Relaxed structures from a DFT study of these cases:
- dicarbonyl(cyclopentadienyl)(ethyl)ruthenium adsorbed on a full inhibitor layer of butanethiol (bound by BuSH → C4H9S* + ½ H2; 5.7 per nm²) on bare Ru(0001)
- the reaction RuCpEt(CO)2 → C9H9O2Ru* + H* (by C-H scission; RuCpEt(CO)2 = dicarbonyl(cyclopentadienyl)(ethyl)ruthenium) at a full inhibitor layer of butanethiol (bound by BuSH → C4H9S* + ½ H2; 5.7 per nm²) on bare Ru(0001)
- the reaction RuCpEt(CO)2 → Ru(C5H5)Et(CO)* + CO* (RuCpEt(CO)2 = dicarbonyl(cyclopentadienyl)(ethyl)ruthenium) at a full inhibitor layer of butanethiol (bound by BuSH → C4H9S* + ½ H2; 5.7 per nm²) on bare Ru(0001)
- the reaction [C4H9S]* + RuCpEt(CO)2 → Et* + [C4H9S]Ru(C5H5)(CO)2 (RuCpEt(CO)2 = dicarbonyl(cyclopentadienyl)(ethyl)ruthenium) at a full inhibitor layer of butanethiol (bound by BuSH → C4H9S* + ½ H2; 5.7 per nm²) on bare Ru(0001)
- dicarbonyl(cyclopentadienyl)(ethyl)ruthenium adsorbed on a full inhibitor layer of butanethiol (bound by BuSH → C4H9S* + ½ H2; 5.7 per nm²), less one molecule per cell, on bare Ru(0001)
- the reaction RuCpEt(CO)2 → C9H9O2Ru* + H* (by C-H scission; RuCpEt(CO)2 = dicarbonyl(cyclopentadienyl)(ethyl)ruthenium) at a full inhibitor layer of butanethiol (bound by BuSH → C4H9S* + ½ H2; 5.7 per nm²), less one molecule per cell, on bare Ru(0001)
- the reaction RuCpEt(CO)2 → Ru(C5H5)Et(CO)* + CO* (RuCpEt(CO)2 = dicarbonyl(cyclopentadienyl)(ethyl)ruthenium) at a full inhibitor layer of butanethiol (bound by BuSH → C4H9S* + ½ H2; 5.7 per nm²), less one molecule per cell, on bare Ru(0001)
- the reaction [C4H9S]* + RuCpEt(CO)2 → [C4H9S]Ru(C5H5)Et(CO)* + CO (RuCpEt(CO)2 = dicarbonyl(cyclopentadienyl)(ethyl)ruthenium) at a full inhibitor layer of butanethiol (bound by BuSH → C4H9S* + ½ H2; 5.7 per nm²), less one molecule per cell, on bare Ru(0001)

They can include metastable forms and reference structures, such as a clean host or a free molecule. Learned potentials proposed many of the starting structures, and made any amorphous part.

A slab (C41H82O2Ru101S8), relaxed in r2SCAN+rVV10 with the first 50 atoms held:
234
Lattice="13.485 0 0 -6.7425 11.6784 0 0 0 30" pbc="T T F"
Ru 0 1.557 6
Ru 2.697 1.557 6
Ru 5.394 1.557 6
Ru 8.091 1.557 6
Ru 10.788 1.557 6
Ru -1.349 3.893 6
Ru 1.348 3.893 6
Ru 4.045 3.893 6
Ru 6.742 3.893 6
Ru 9.439 3.893 6
Ru -2.697 6.229 6
Ru 0 6.229 6
Ru 2.697 6.229 6
Ru 5.394 6.229 6
Ru 8.091 6.229 6
Ru -4.046 8.564 6
Ru -1.349 8.564 6
Ru 1.348 8.564 6
Ru 4.045 8.564 6
Ru 6.742 8.564 6
Ru -5.394 10.9 6
Ru -2.697 10.9 6
Ru 0 10.9 6
Ru 2.697 10.9 6
Ru 5.394 10.9 6
Ru 1.348 0.779 8.126
Ru 4.045 0.779 8.126
Ru 6.742 0.779 8.126
Ru 9.439 0.779 8.126
Ru 12.136 0.779 8.126
Ru 0 3.114 8.126
Ru 2.697 3.114 8.126
Ru 5.394 3.114 8.126
Ru 8.091 3.114 8.126
Ru 10.788 3.114 8.126
Ru -1.349 5.45 8.126
Ru 1.348 5.45 8.126
Ru 4.045 5.45 8.126
Ru 6.742 5.45 8.126
Ru 9.439 5.45 8.126
Ru -2.697 7.786 8.126
Ru 0 7.786 8.126
Ru 2.697 7.786 8.126
Ru 5.394 7.786 8.126
Ru 8.091 7.786 8.126
Ru -4.046 10.121 8.126
Ru -1.349 10.121 8.126
Ru 1.348 10.121 8.126
Ru 4.045 10.121 8.126
Ru 6.742 10.121 8.126
Ru 5.388 1.555 10.234
Ru 8.092 1.551 10.233
Ru 10.792 1.556 10.229
Ru -1.358 3.89 10.248
Ru 6.739 3.901 10.247
Ru -2.709 6.242 10.235
Ru -4.046 8.569 10.233
Ru 4.051 8.56 10.229
Ru -2.702 10.903 10.239
Ru 0.004 10.894 10.247
Ru 2.702 10.898 10.234
Ru 0.01 1.547 10.255
Ru 2.684 1.558 10.258
Ru 1.356 3.888 10.254
Ru 4.041 3.891 10.256
Ru 9.447 3.895 10.258
Ru -0.006 6.229 10.251
Ru 2.699 6.23 10.27
Ru 5.399 6.235 10.253
Ru 8.093 6.23 10.256
Ru -1.359 8.561 10.258
Ru 1.354 8.564 10.256
Ru 6.741 8.561 10.265
Ru -5.389 10.907 10.253
Ru 5.396 10.901 10.261
Ru 1.35 0.773 12.307
Ru 4.019 0.762 12.322
Ru 6.782 0.777 12.296
Ru 9.435 0.756 12.297
Ru 0.014 3.131 12.321
Ru 5.416 3.111 12.309
Ru 10.793 3.089 12.325
Ru 8.09 3.155 12.311
Ru -1.364 5.446 12.301
Ru 4.043 5.419 12.334
Ru 9.426 5.422 12.327
Ru 1.337 5.466 12.311
Ru 6.74 5.47 12.285
Ru -2.682 7.773 12.333
Ru 0.001 7.786 12.282
Ru 2.673 7.773 12.328
Ru 5.426 7.762 12.348
Ru 8.062 7.778 12.338
Ru -4.041 10.139 12.313
Ru -1.318 10.098 12.319
Ru 1.32 10.122 12.329
Ru 4.045 10.118 12.311
Ru 6.76 10.156 12.29
Ru 12.191 0.737 12.351
Ru 2.696 3.132 12.36
S 10.756 1.445 14.024
S 5.424 1.496 13.982
S -4.079 8.611 14.043
S 4.041 8.571 14.002
S -0.201 4.639 14.093
S 3.595 4.248 14.315
S 8.722 4.314 14.283
S 0 10.005 14.299
H 0.785 7.734 14.754
H -4.029 11.334 14.922
H 7.13 6.056 14.959
H -0.915 7.958 15.22
H -5.669 10.827 15.197
C 0.08 8.412 15.25
H -1.886 3.651 15.436
H 6.592 4.432 15.424
C 7.456 5.103 15.389
H 2.415 6.096 15.389
C -4.666 10.804 15.644
H 9.625 0.195 15.714
C -0.972 4.187 15.701
H 1.672 4.528 15.73
C 2.621 5.059 15.666
H 6.23 9.3 15.658
C -4.18 9.373 15.741
C 10.255 1.087 15.775
C 5.238 1.339 15.796
C 4.162 8.783 15.83
H 4.802 0.349 15.951
H 2.352 1.834 16.017
H 3.737 9.769 16.042
H 9.628 1.939 16.056
H 4.503 2.106 16.056
H 5.931 7.633 16.088
H -3.165 9.311 16.141
H 0.678 1.383 16.242
H 7.038 2.429 16.246
H -0.265 3.494 16.167
H -2.031 5.994 16.153
H 7.202 0.683 16.348
H 3.518 8.018 16.269
H -4.834 8.73 16.335
C 5.601 8.658 16.285
H 12.051 0.068 16.368
C 6.527 1.516 16.57
H 12.091 1.802 16.586
C -1.258 5.363 16.607
C 11.45 0.926 16.691
C 1.663 1.345 16.711
H -0.358 5.98 16.713
H 8.804 6.125 16.72
C 0.519 8.705 16.68
H 1.393 9.37 16.662
C 8.097 5.287 16.76
H 4.324 5.494 16.916
H 8.699 4.397 16.99
C 3.386 4.93 16.971
C -4.675 11.573 16.958
H 3.675 3.879 17.108
H 0.854 7.769 17.146
H -0.934 10.24 17.059
H -3.679 11.523 17.415
C -0.579 9.319 17.536
H 1.621 1.931 17.635
H 6.417 6.322 17.609
H -1.432 8.633 17.56
H -5.359 11.104 17.674
C 5.791 9.017 17.763
H 10.884 4.259 17.878
C 7.085 5.502 17.88
H 5.734 10.103 17.873
H 6.452 4.611 17.961
C -1.703 4.88 17.986
C 6.236 1.588 18.068
H 1.581 4.91 18.141
H 2.408 6.456 18.142
H 6.807 8.734 18.064
C 11.059 0.792 18.162
C 2.575 5.374 18.186
H 5.537 2.412 18.257
H 3.81 11.512 18.333
H 5.719 0.669 18.374
H 10.329 1.572 18.403
H -0.926 4.224 18.398
H 3.77 8.758 18.527
H 8.025 2.68 18.6
H -2.748 6.687 18.562
H 4.738 7.29 18.555
C 4.778 8.371 18.7
H 8.172 0.933 18.778
H 13.036 0.202 18.875
C 7.491 1.776 18.905
C -1.973 6.024 18.95
O -3.754 9.009 18.887
H -0.785 1.927 18.979
C -0.119 9.61 18.957
H 0.695 10.341 18.965
C 12.256 0.935 19.095
H 3.415 1.287 19.108
H -1.071 6.625 19.1
C 7.739 5.808 19.22
H 8.323 6.729 19.166
H 0.251 8.703 19.443
C 3.252 5.004 19.5
H 8.42 5.006 19.521
H 3.35 3.92 19.592
H 4.258 5.427 19.561
H -0.933 10.004 19.571
H 5.03 8.562 19.744
C -3.95 9.742 19.756
H -2.301 5.662 19.926
H 7.262 1.87 19.969
H 6.995 5.93 20.011
H 11.969 0.808 20.14
C 3.275 1.192 20.173
H 2.687 5.362 20.363
H 1.19 1.912 20.468
H 5.254 0.392 20.868
C 2.103 1.52 20.889
C 4.248 0.703 21.104
Ru -4.273 10.943 21.118
H -3.68 7.606 21.334
C 7.482 10.315 21.285
O 6.388 9.968 21.392
H 8.321 7.898 22.234
C 2.34 1.238 22.275
C -4.077 7.999 22.273
C 3.663 0.747 22.397
C -3.644 9.432 22.518
H -2.553 9.499 22.527
H 1.642 1.394 23.083
H -3.719 7.341 23.074
H 4.133 0.423 23.313
H -4.008 9.776 23.49

A slab (C41H82O2Ru101S8), relaxed in r2SCAN+rVV10 with the first 50 atoms held:
234
Lattice="13.485 0 0 -6.7425 11.6784 0 0 0 30" pbc="T T F"
Ru 0 1.557 6
Ru 2.697 1.557 6
Ru 5.394 1.557 6
Ru 8.091 1.557 6
Ru 10.788 1.557 6
Ru -1.349 3.893 6
Ru 1.348 3.893 6
Ru 4.045 3.893 6
Ru 6.742 3.893 6
Ru 9.439 3.893 6
Ru -2.697 6.229 6
Ru 0 6.229 6
Ru 2.697 6.229 6
Ru 5.394 6.229 6
Ru 8.091 6.229 6
Ru -4.046 8.564 6
Ru -1.349 8.564 6
Ru 1.348 8.564 6
Ru 4.045 8.564 6
Ru 6.742 8.564 6
Ru -5.394 10.9 6
Ru -2.697 10.9 6
Ru 0 10.9 6
Ru 2.697 10.9 6
Ru 5.394 10.9 6
Ru 1.348 0.779 8.126
Ru 4.045 0.779 8.126
Ru 6.742 0.779 8.126
Ru 9.439 0.779 8.126
Ru 12.136 0.779 8.126
Ru 0 3.114 8.126
Ru 2.697 3.114 8.126
Ru 5.394 3.114 8.126
Ru 8.091 3.114 8.126
Ru 10.788 3.114 8.126
Ru -1.349 5.45 8.126
Ru 1.348 5.45 8.126
Ru 4.045 5.45 8.126
Ru 6.742 5.45 8.126
Ru 9.439 5.45 8.126
Ru -2.697 7.786 8.126
Ru 0 7.786 8.126
Ru 2.697 7.786 8.126
Ru 5.394 7.786 8.126
Ru 8.091 7.786 8.126
Ru -4.046 10.121 8.126
Ru -1.349 10.121 8.126
Ru 1.348 10.121 8.126
Ru 4.045 10.121 8.126
Ru 6.742 10.121 8.126
Ru 5.402 1.54 10.236
Ru 10.798 1.549 10.247
Ru 2.693 1.551 10.236
Ru -1.349 3.893 10.233
Ru 1.341 3.882 10.246
Ru 6.737 3.878 10.249
Ru 9.445 3.878 10.236
Ru -2.689 6.222 10.233
Ru -0.004 6.231 10.212
Ru 2.696 6.22 10.219
Ru 5.399 6.246 10.245
Ru 8.078 6.246 10.241
Ru -4.055 8.564 10.236
Ru -1.331 8.567 10.221
Ru 1.334 8.563 10.224
Ru 4.063 8.569 10.225
Ru 6.74 8.564 10.244
Ru 0.013 1.54 10.289
Ru 8.092 1.533 10.251
Ru 4.051 3.887 10.25
Ru -5.392 10.886 10.266
Ru -2.7 10.904 10.25
Ru 0.006 10.934 10.278
Ru 2.704 10.902 10.254
Ru 5.413 10.89 10.278
Ru 2.68 7.779 12.236
Ru 12.164 0.74 12.348
Ru 4.043 0.767 12.289
Ru 9.455 0.783 12.311
Ru -0.012 3.118 12.323
Ru 5.397 3.133 12.315
Ru 10.81 3.128 12.291
Ru 2.678 3.16 12.296
Ru 8.082 3.158 12.296
Ru 4.066 5.443 12.298
Ru 6.761 5.426 12.287
Ru -1.341 5.481 12.299
Ru 1.374 5.461 12.284
Ru 9.423 5.461 12.281
Ru -2.666 7.765 12.261
Ru 0 7.806 12.28
Ru -4.011 10.128 12.32
Ru -1.342 10.086 12.314
Ru 1.353 10.085 12.305
Ru 4.034 10.118 12.317
Ru 5.369 7.766 12.422
Ru 8.141 7.791 12.421
Ru 1.379 0.786 12.515
Ru 6.766 10.192 12.463
Ru 6.812 0.78 12.585
C 6.749 8.53 13.776
S 5.213 1.511 14.061
S -1.503 4.034 14.07
S 2.624 4.716 14.071
S 7.98 4.653 14.102
S -3.817 8.313 14.107
S 3.805 8.417 14.059
S -0.043 9.283 14.132
S 8.398 1.146 14.341
H 10.999 1.003 14.376
C 1.803 1.227 14.447
Ru -6.369 11.635 14.774
O 6.67 8.414 14.98
C 11.764 0.67 15.074
O 2.472 1.89 15.181
H -3.913 10.682 15.195
H 9.621 6.334 15.373
H 0.628 7.346 15.358
H -1.124 7.557 15.399
H 4.543 10.198 15.36
H 2.497 10.78 15.357
H -0.519 2.506 15.5
H 6.109 4.073 15.464
C -0.17 8.066 15.546
H -1.036 11.4 15.52
H 10.259 4.72 15.552
C 6.926 4.783 15.627
H 6.521 5.797 15.593
H 2.887 6.9 15.628
C -4.125 7.35 15.648
C 5.165 0.654 15.7
H 1.174 3.773 15.673
C 11.104 4.055 15.711
C 5.086 11.062 15.693
C 1.869 11.597 15.713
H 4.114 0.425 15.831
C -0.769 1.497 15.76
H 10.698 3.048 15.824
C 1.891 4.587 15.759
H 8.277 7.412 15.767
C 3.339 7.879 15.782
H 1.34 5.514 15.931
H -5.131 9.633 15.916
C -4.77 10.656 15.863
H 0.881 11.192 15.92
H 2.555 8.591 16.053
H 6.692 1.855 16.613
H 3.475 3.418 16.559
H 5.131 7.039 16.62
H 10.121 1.122 16.671
H -1.124 5.459 16.746
H -2.983 8.841 16.712
C 6.039 11.101 16.721
C -0.175 0.75 16.794
C 2.911 4.308 16.84
C 4.428 7.847 16.837
H 5.018 8.759 16.794
C 9.192 0.615 16.937
C 5.711 1.446 16.867
H 8.119 3.511 16.891
C -1.538 4.458 16.903
C 7.693 4.52 16.906
H 3.628 5.132 16.914
C -3.398 7.845 16.889
C -0.043 8.731 16.903
H 0.835 9.384 16.912
H -0.682 3.789 17.009
H 8.539 5.207 16.97
H 5.057 2.3 17.063
H -2.548 7.192 17.1
H -0.908 9.378 17.079
H 2.603 0.552 17.236
C -4.36 11.159 17.234
H 8.509 1.401 17.273
H 6.34 10.264 17.333
H 0.579 1.114 17.468
H -3.445 10.651 17.56
H 3.32 10.498 17.734
H 0.959 7.086 17.856
H 8.38 8.623 17.933
H -0.327 11.369 17.884
C 0.093 7.732 18.047
H -5.106 10.968 18.009
C 5.809 0.57 18.118
H 1.489 3.271 18.063
H 5.997 3.968 18.105
C 6.803 4.705 18.133
H 6.315 5.684 18.067
H -0.778 7.073 18.066
C -4.314 7.887 18.11
C 2.733 11.347 18.099
H 10.543 3.477 18.201
C 2.221 4.078 18.182
C -2.352 4.401 18.197
H 10.408 5.221 18.215
H 8.662 6.925 18.207
C 3.848 7.697 18.245
H 4.813 0.192 18.367
H 3.45 6.687 18.387
H 2.996 8.374 18.355
H 1.643 4.968 18.459
H 1.793 10.938 18.482
H 11.202 0.726 18.864
H 7.409 1.635 19.118
H 3.716 2.789 19.061
C 10.236 0.36 19.224
H 5.762 7.383 19.237
C 6.402 1.274 19.329
C 3.193 3.719 19.296
C 4.874 8.013 19.327
H 5.202 9.054 19.251
H -3.069 9.174 19.332
C -1.484 4.446 19.448
H 3.947 4.499 19.432
C -3.57 8.204 19.398
C 0.239 8.408 19.404
H 1.143 9.018 19.449
H -0.808 3.587 19.48
H 8.127 3.668 19.508
C 7.559 4.598 19.451
H -0.868 5.348 19.478
H 9.679 1.218 19.609
H 5.802 2.135 19.632
H 8.269 5.419 19.574
H -2.803 7.451 19.603
H -0.612 9.062 19.606
H 3.679 11.361 20.061
H 6.467 0.596 20.183
H 2.678 3.58 20.249
H 0.294 7.674 20.211
H 6.876 4.622 20.303
H 4.46 7.867 20.327
H -4.244 8.236 20.256
H -2.093 4.427 20.354

A slab (C41H82O2Ru101S8), relaxed in r2SCAN+rVV10 with the first 50 atoms held:
234
Lattice="13.485 0 0 -6.7425 11.6784 0 0 0 30" pbc="T T F"
Ru 0 1.557 6
Ru 2.697 1.557 6
Ru 5.394 1.557 6
Ru 8.091 1.557 6
Ru 10.788 1.557 6
Ru -1.349 3.893 6
Ru 1.348 3.893 6
Ru 4.045 3.893 6
Ru 6.742 3.893 6
Ru 9.439 3.893 6
Ru -2.697 6.229 6
Ru 0 6.229 6
Ru 2.697 6.229 6
Ru 5.394 6.229 6
Ru 8.091 6.229 6
Ru -4.046 8.564 6
Ru -1.349 8.564 6
Ru 1.348 8.564 6
Ru 4.045 8.564 6
Ru 6.742 8.564 6
Ru -5.394 10.9 6
Ru -2.697 10.9 6
Ru 0 10.9 6
Ru 2.697 10.9 6
Ru 5.394 10.9 6
Ru 1.348 0.779 8.126
Ru 4.045 0.779 8.126
Ru 6.742 0.779 8.126
Ru 9.439 0.779 8.126
Ru 12.136 0.779 8.126
Ru 0 3.114 8.126
Ru 2.697 3.114 8.126
Ru 5.394 3.114 8.126
Ru 8.091 3.114 8.126
Ru 10.788 3.114 8.126
Ru -1.349 5.45 8.126
Ru 1.348 5.45 8.126
Ru 4.045 5.45 8.126
Ru 6.742 5.45 8.126
Ru 9.439 5.45 8.126
Ru -2.697 7.786 8.126
Ru 0 7.786 8.126
Ru 2.697 7.786 8.126
Ru 5.394 7.786 8.126
Ru 8.091 7.786 8.126
Ru -4.046 10.121 8.126
Ru -1.349 10.121 8.126
Ru 1.348 10.121 8.126
Ru 4.045 10.121 8.126
Ru 6.742 10.121 8.126
Ru 2.693 1.547 10.234
Ru 5.403 1.54 10.239
Ru 8.093 1.53 10.249
Ru 10.795 1.548 10.247
Ru -1.349 3.894 10.232
Ru 1.341 3.882 10.243
Ru 9.443 3.877 10.236
Ru -2.693 6.224 10.236
Ru -0.002 6.23 10.214
Ru 2.698 6.229 10.226
Ru -4.047 8.565 10.208
Ru -1.329 8.567 10.215
Ru 1.339 8.562 10.227
Ru 4.054 8.564 10.207
Ru 6.742 8.564 10.25
Ru 0.01 1.548 10.283
Ru 4.051 3.884 10.251
Ru 6.736 3.882 10.259
Ru 5.399 6.251 10.255
Ru 8.078 6.251 10.252
Ru -5.4 10.885 10.269
Ru -2.702 10.902 10.251
Ru 0.009 10.935 10.277
Ru 2.706 10.9 10.25
Ru 5.415 10.885 10.276
Ru -2.672 7.777 12.245
Ru 12.159 0.737 12.337
Ru 4.043 0.765 12.287
Ru 9.451 0.772 12.312
Ru -0.013 3.123 12.323
Ru 2.677 3.147 12.287
Ru 5.393 3.125 12.321
Ru 10.808 3.126 12.286
Ru 8.089 3.152 12.294
Ru 4.055 5.432 12.299
Ru 6.766 5.424 12.316
Ru -1.34 5.483 12.3
Ru 1.378 5.455 12.287
Ru 9.434 5.452 12.288
Ru -0.003 7.803 12.273
Ru 2.696 7.78 12.258
Ru -4.034 10.126 12.317
Ru -1.341 10.084 12.306
Ru 1.357 10.076 12.306
Ru 4.053 10.119 12.306
Ru 6.769 10.199 12.385
Ru 1.371 0.775 12.512
Ru 5.392 7.773 12.483
Ru 8.114 7.792 12.473
Ru 6.811 0.776 12.598
C 6.754 7.714 13.946
S 5.202 1.492 14.076
S -1.501 4.018 14.064
S 7.999 4.609 14.116
S 2.621 4.664 14.067
S -3.792 8.336 14.09
S 3.832 8.324 14.125
S 0.013 9.321 14.127
H 10.99 1.006 14.342
S 8.399 1.132 14.355
C 1.77 1.163 14.444
Ru -6.409 11.554 14.742
C 11.753 0.645 15.028
H 0.872 7.324 15.132
O 6.742 7.688 15.145
O 2.42 1.814 15.203
H -3.984 10.577 15.199
H -3.261 6.391 15.274
H 4.456 10.186 15.324
H -0.862 7.493 15.416
H 2.437 10.757 15.43
H -0.495 2.451 15.48
H 6.268 3.798 15.541
H 4.463 6.464 15.489
C 0.096 8.015 15.463
H 1.129 3.73 15.621
H 10.245 4.618 15.562
C -3.777 7.285 15.612
C 5.03 11.033 15.648
H -1.11 11.369 15.551
C 5.118 0.64 15.719
C -0.775 1.448 15.733
C 11.125 3.996 15.712
C 1.867 4.52 15.744
C 6.997 4.599 15.679
H 6.485 5.562 15.676
C 3.836 7.329 15.704
H 4.059 0.446 15.846
H 10.769 2.973 15.836
H 2.802 7 15.811
H 8.655 7.061 15.778
C 1.839 11.608 15.758
H 1.338 5.458 15.922
H -5.204 9.51 15.898
C -4.85 10.541 15.854
H 0.839 11.241 15.983
H 3.424 3.309 16.535
H -2.787 8.919 16.642
H 10.154 1.071 16.691
H 6.702 1.741 16.662
H -1.103 5.441 16.69
H 5.337 8.408 16.747
C 5.962 11.052 16.695
C -0.221 0.687 16.776
C 2.854 4.185 16.839
C -3.129 7.899 16.849
C 0.386 8.626 16.819
H 1.334 9.169 16.774
C 5.682 1.423 16.885
C -1.507 4.441 16.881
C 7.836 4.438 16.93
H 8.683 5.125 16.89
C 4.307 8.097 16.917
C 9.182 0.653 16.958
H 5.099 2.337 17.033
H 8.26 3.431 16.977
H -0.644 3.781 16.989
H 3.562 5.004 16.977
H 3.705 9.001 17.036
H -2.231 7.328 17.097
H -0.388 9.365 17.058
H 2.494 0.45 17.215
H 8.553 1.508 17.219
C -4.449 11.053 17.225
H 6.22 10.216 17.325
H 0.529 1.031 17.465
H -3.524 10.569 17.554
H 1.217 6.844 17.689
C 0.462 7.596 17.941
H -4.893 8.566 17.888
H 3.173 10.56 17.929
H 1.406 3.094 17.987
H -0.486 7.057 18.011
H -5.192 10.855 18.002
H -0.57 11.318 17.982
H 6.682 5.782 18.124
H 4.754 6.335 18.068
C -4.05 7.893 18.066
C 5.659 0.59 18.167
H 10.58 3.505 18.219
C 2.135 3.896 18.154
H 6.119 4.122 18.191
C -2.3 4.419 18.188
C 7.022 4.742 18.185
H -3.009 5.251 18.197
H 8.998 6.895 18.174
C 4.238 7.287 18.209
C 2.615 11.46 18.197
H 4.624 0.33 18.409
H 3.199 7.036 18.444
H 1.554 4.772 18.462
H 1.638 11.124 18.56
H 11.108 0.797 18.961
H 3.61 2.564 19.002
H 7.34 1.549 19.136
H 5.932 8.219 19.187
C 10.107 0.516 19.301
C 3.091 3.488 19.265
C 0.786 8.227 19.288
C -3.321 8.267 19.348
H 1.747 8.745 19.26
H -2.853 9.252 19.264
C 6.303 1.29 19.354
H 3.848 4.26 19.436
C -1.419 4.475 19.429
H -0.794 5.371 19.437
C 4.87 8.035 19.376
H 8.23 3.545 19.539
H -0.753 3.61 19.471
C 7.795 4.544 19.483
H 4.391 9.006 19.529
H 9.589 1.433 19.594
H 5.78 2.214 19.606
H 8.613 5.262 19.573
H -2.528 7.545 19.569
H 0.023 8.959 19.566
H 0.833 7.476 20.081
H 6.301 0.652 20.241
H 2.566 3.32 20.207
H -3.997 8.292 20.205
H 3.473 11.577 20.196
H -2.022 4.48 20.34
H 4.789 7.471 20.307
H 7.145 4.673 20.352

A slab (C32H72Ru100S8), relaxed in r2SCAN+rVV10 with the first 50 atoms held:
212
Lattice="13.485 0 0 -6.7425 11.6784 0 0 0 27.5" pbc="T T F"
Ru 0 1.557 6
Ru 2.697 1.557 6
Ru 5.394 1.557 6
Ru 8.091 1.557 6
Ru 10.788 1.557 6
Ru -1.349 3.893 6
Ru 1.348 3.893 6
Ru 4.045 3.893 6
Ru 6.742 3.893 6
Ru 9.439 3.893 6
Ru -2.697 6.229 6
Ru 0 6.229 6
Ru 2.697 6.229 6
Ru 5.394 6.229 6
Ru 8.091 6.229 6
Ru -4.046 8.564 6
Ru -1.349 8.564 6
Ru 1.348 8.564 6
Ru 4.045 8.564 6
Ru 6.742 8.564 6
Ru -5.394 10.9 6
Ru -2.697 10.9 6
Ru 0 10.9 6
Ru 2.697 10.9 6
Ru 5.394 10.9 6
Ru 1.348 0.779 8.126
Ru 4.045 0.779 8.126
Ru 6.742 0.779 8.126
Ru 9.439 0.779 8.126
Ru 12.136 0.779 8.126
Ru 0 3.114 8.126
Ru 2.697 3.114 8.126
Ru 5.394 3.114 8.126
Ru 8.091 3.114 8.126
Ru 10.788 3.114 8.126
Ru -1.349 5.45 8.126
Ru 1.348 5.45 8.126
Ru 4.045 5.45 8.126
Ru 6.742 5.45 8.126
Ru 9.439 5.45 8.126
Ru -2.697 7.786 8.126
Ru 0 7.786 8.126
Ru 2.697 7.786 8.126
Ru 5.394 7.786 8.126
Ru 8.091 7.786 8.126
Ru -4.046 10.121 8.126
Ru -1.349 10.121 8.126
Ru 1.348 10.121 8.126
Ru 4.045 10.121 8.126
Ru 6.742 10.121 8.126
Ru 2.689 1.546 10.225
Ru 5.4 1.543 10.241
Ru 10.798 1.553 10.224
Ru -1.351 3.899 10.238
Ru 9.448 3.878 10.246
Ru -0.003 6.223 10.229
Ru 2.692 6.23 10.241
Ru 5.392 6.236 10.24
Ru 8.081 6.232 10.23
Ru -4.048 8.566 10.23
Ru 1.346 8.557 10.245
Ru 4.053 8.568 10.23
Ru 6.742 8.568 10.236
Ru 8.09 1.531 10.258
Ru 0.004 1.554 10.27
Ru 1.344 3.89 10.258
Ru 4.052 3.882 10.253
Ru 6.734 3.878 10.26
Ru -2.687 6.231 10.264
Ru -1.35 8.562 10.256
Ru -5.393 10.906 10.256
Ru -2.689 10.904 10.255
Ru 0.003 10.934 10.29
Ru 2.707 10.898 10.267
Ru 5.395 10.904 10.256
Ru 12.156 0.742 12.294
Ru 1.346 0.765 12.298
Ru 4.002 0.771 12.31
Ru 9.482 0.79 12.319
Ru 0.006 3.075 12.336
Ru 2.664 3.114 12.318
Ru 5.394 3.124 12.327
Ru 10.816 3.106 12.303
Ru 8.082 3.157 12.31
Ru 4.067 5.434 12.305
Ru -1.335 5.469 12.331
Ru 1.381 5.458 12.311
Ru 6.771 5.454 12.297
Ru 9.428 5.461 12.291
Ru -2.688 7.768 12.328
Ru 0 7.796 12.294
Ru 2.719 7.788 12.299
Ru 5.43 7.771 12.32
Ru 8.079 7.803 12.301
Ru -1.34 10.081 12.326
Ru 1.349 10.077 12.318
Ru 4.074 10.147 12.345
Ru -4.056 10.15 12.335
Ru 6.75 10.173 12.287
Ru 6.81 0.766 12.595
S 4.057 8.475 14.036
S -4.115 8.584 14.032
S 5.185 1.505 14.077
S -1.451 3.946 14.072
S 2.643 4.633 14.07
S 8.019 4.689 14.109
S -0.037 9.295 14.156
S 8.436 1.092 14.322
H 2.461 10.614 15.185
H 0.696 7.305 15.284
H -1.061 7.482 15.371
H 6.219 4.08 15.546
C -0.111 8.006 15.511
H 1.065 3.834 15.627
C 6.981 4.858 15.639
H -2.826 5.125 15.602
H 6.488 5.83 15.554
H 3.645 6.793 15.648
H -1.24 11.381 15.585
C 2.065 11.524 15.637
H 10.378 3.377 15.695
C -2.336 4.152 15.692
C -4.814 8.506 15.738
C 5.107 0.709 15.755
C 1.952 4.457 15.762
H 8.165 7.539 15.797
C 3.744 7.878 15.755
H 7.919 9.299 15.767
H 4.039 0.629 15.978
H 2.771 8.297 16.03
H 10.766 0.572 16.116
H 1.632 5.458 16.066
H 1.114 11.295 16.122
H 3.231 2.868 16.404
H 6.874 1.702 16.466
H 5.763 7.789 16.49
C 9.788 0.486 16.607
H -3.04 7.839 16.738
H 4.982 9.338 16.733
H -3.209 9.589 16.668
C 5.87 1.458 16.83
H 9.462 1.512 16.827
C 2.927 3.86 16.753
H 3.837 4.472 16.795
H -0.628 4.806 16.819
C 4.809 8.256 16.762
C -3.767 8.657 16.819
H -0.96 3.083 16.946
C -1.435 4.07 16.904
C 7.797 4.737 16.909
H 8.632 5.448 16.88
C 0.029 8.624 16.887
H 0.93 9.248 16.922
H 5.379 2.414 17.038
H 8.244 3.739 16.969
H -0.818 9.293 17.078
H 3.446 10.364 17.721
H 0.927 6.878 17.761
H -0.253 11.379 17.904
C 3.174 11.404 17.923
H 6.464 5.987 18.027
H -0.806 6.978 17.997
C 0.112 7.575 17.991
C 5.976 0.644 18.119
H 1.412 3.124 18.09
C 2.301 3.762 18.142
C 6.945 5.01 18.144
C -2.211 4.323 18.194
H 6.132 4.278 18.187
H -2.658 5.325 18.153
H 4.298 6.734 18.198
C 4.388 7.827 18.168
C -4.406 8.642 18.204
H 10.431 3.625 18.251
H 8.458 7.743 18.292
H -5.091 9.493 18.294
H 11.933 0.373 18.399
H 1.944 4.753 18.446
H 3.381 8.212 18.369
H 2.194 11.37 18.414
H 4.972 0.367 18.462
C 10.939 0.36 18.857
H 7.708 1.696 18.874
H 3.643 2.24 18.903
H 10.667 1.395 19.083
H 6.346 7.907 19.105
C 6.716 1.39 19.219
C 3.266 3.225 19.189
H 5.419 9.396 19.243
H 4.127 3.889 19.302
H -2.73 7.794 19.285
C 5.341 8.307 19.253
C -3.384 8.669 19.33
H -2.75 9.557 19.258
C -1.344 4.192 19.438
H -0.504 4.891 19.404
C 7.738 4.982 19.443
H 8.527 5.739 19.439
C 0.345 8.196 19.362
H 1.288 8.75 19.382
H 6.179 2.293 19.516
H -0.93 3.184 19.519
H 8.216 4.012 19.593
H -0.452 8.898 19.615
H 4.269 11.501 19.805
H 6.849 0.772 20.109
H 0.384 7.438 20.148
H 2.789 3.131 20.166
H 5.005 8.001 20.246
H -1.914 4.395 20.347
H 7.096 5.175 20.306
H -3.864 8.678 20.31
